Relaxed point defects in NbN3Be3 (P-6m2)

Each is one defect in a periodic cell, named by the atoms that it adds and removes. Nearby atoms may have rearranged, and its site needn't be the most stable one. Unless it was free, the lattice is the bulk crystal's, which may come from another functional.

One N vacancy (Be48N47Nb16, net moment 1 μB), relaxed in r2SCAN:
111
Lattice="-8.6988 5.0222 0 1.4498 -7.5333 -7.608 0 0 15.2161" pbc="T T T"
Be -2.884 -3.337 -5.464
Be -7.225 -0.663 -5.471
Be -0.006 -5.019 -3.797
N -2.9 -3.348 -3.804
N 0.003 -3.346 -3.797
Be -4.343 -2.5 -3.773
Be -1.448 -2.509 -3.752
N -7.245 -0.837 -3.826
Be -5.787 0.006 -3.777
Be -2.898 -3.359 -2.142
Be 0.008 -3.347 -2.132
Be -7.25 -0.842 -2.147
Be -4.341 -0.828 -2.137
N 0.004 -5.026 -1.461
N -4.357 -2.514 -1.475
N -1.459 -2.52 -1.476
N -5.798 0 -1.463
N -2.899 0 -1.457
N -7.236 2.509 -1.469
Nb -1.456 -4.19 0.001
Nb -5.8 -1.675 -0.006
Nb -2.901 -1.684 -0.014
Nb -0.037 -1.692 0.004
Nb -7.249 0.837 -0.002
Nb -4.346 0.834 0.006
Nb -1.437 0.83 0.04
N -4.354 -2.513 1.45
N -5.801 -0.004 1.449
N 0.001 -5.026 1.457
N -1.469 -2.533 1.46
N -2.9 -0.006 1.467
N -7.259 2.506 1.46
N -4.353 2.513 1.461
Be -2.911 -3.359 2.146
Be 0 -3.35 2.145
Be -1.588 -0.945 2.137
Be -7.245 -0.836 2.144
Be -4.367 -0.848 2.149
Be -5.801 1.655 2.144
Be -2.897 1.672 2.145
Be -7.094 4.096 2.15
Be 0.001 -5.026 3.811
N -2.901 -3.353 3.811
N -0.002 -3.353 3.808
Be -4.351 -2.516 3.846
Be -1.449 -2.524 3.831
N -7.249 -0.839 3.809
N -4.35 -0.84 3.811
N -1.448 -0.841 3.782
Be -2.905 0.003 3.811
Be -0.003 0.002 3.769
N -5.8 1.674 3.805
N -2.9 1.675 3.805
Be -7.255 2.5 3.835
Be -4.351 2.512 3.788
N -7.251 4.186 3.78
Be -5.801 -0.003 3.856
Be -2.904 -3.357 5.475
Be -0.003 -3.36 5.471
Be -7.264 -0.852 5.477
Be -4.347 -0.845 5.476
Be -1.446 -0.834 5.461
Be -5.789 1.678 5.466
Be -2.901 1.675 5.468
Be -7.258 4.19 5.46
N -4.341 -2.521 6.139
N -1.449 -2.512 6.146
N -5.796 0.012 6.132
N -2.894 -0.002 6.147
N -0.001 0.001 6.14
N -7.25 2.519 6.133
N 0 -5.023 6.151
N -4.349 2.511 6.151
Nb -1.445 -4.186 7.614
Nb -2.9 -1.674 7.606
Nb 0 -1.673 7.602
Nb -5.802 -1.634 7.612
Nb -7.241 0.843 7.594
Nb -4.348 0.845 7.609
Nb -1.449 0.837 7.607
Nb -5.804 3.351 7.602
N 0.004 -5.019 9.075
N -4.35 -2.499 9.068
N -1.447 -2.508 9.057
N -5.79 0.028 9.068
N -2.896 0.001 9.065
N -7.249 2.516 9.058
N -4.353 2.513 9.064
N -8.697 5.021 9.06
Be 0 -3.327 9.757
Be -4.348 -0.836 9.753
Be -1.448 -0.841 9.752
Be -5.795 1.69 9.754
Be -2.895 1.671 9.752
Be -7.245 4.183 9.753
N -4.346 -0.833 11.416
N -1.448 -0.836 11.417
Be -2.896 0.001 11.419
Be 0.001 0 11.413
N -5.795 1.678 11.419
N -2.898 1.673 11.417
Be -4.345 2.509 11.422
N -7.252 4.187 11.42
Be -7.246 2.515 11.454
Be -1.444 -0.817 13.085
Be -5.794 1.682 13.083
Be -2.887 1.667 13.086
Be -7.263 4.193 13.092
N -0.006 0.004 13.779
N -4.346 2.509 13.773
Nb -5.815 3.357 15.211
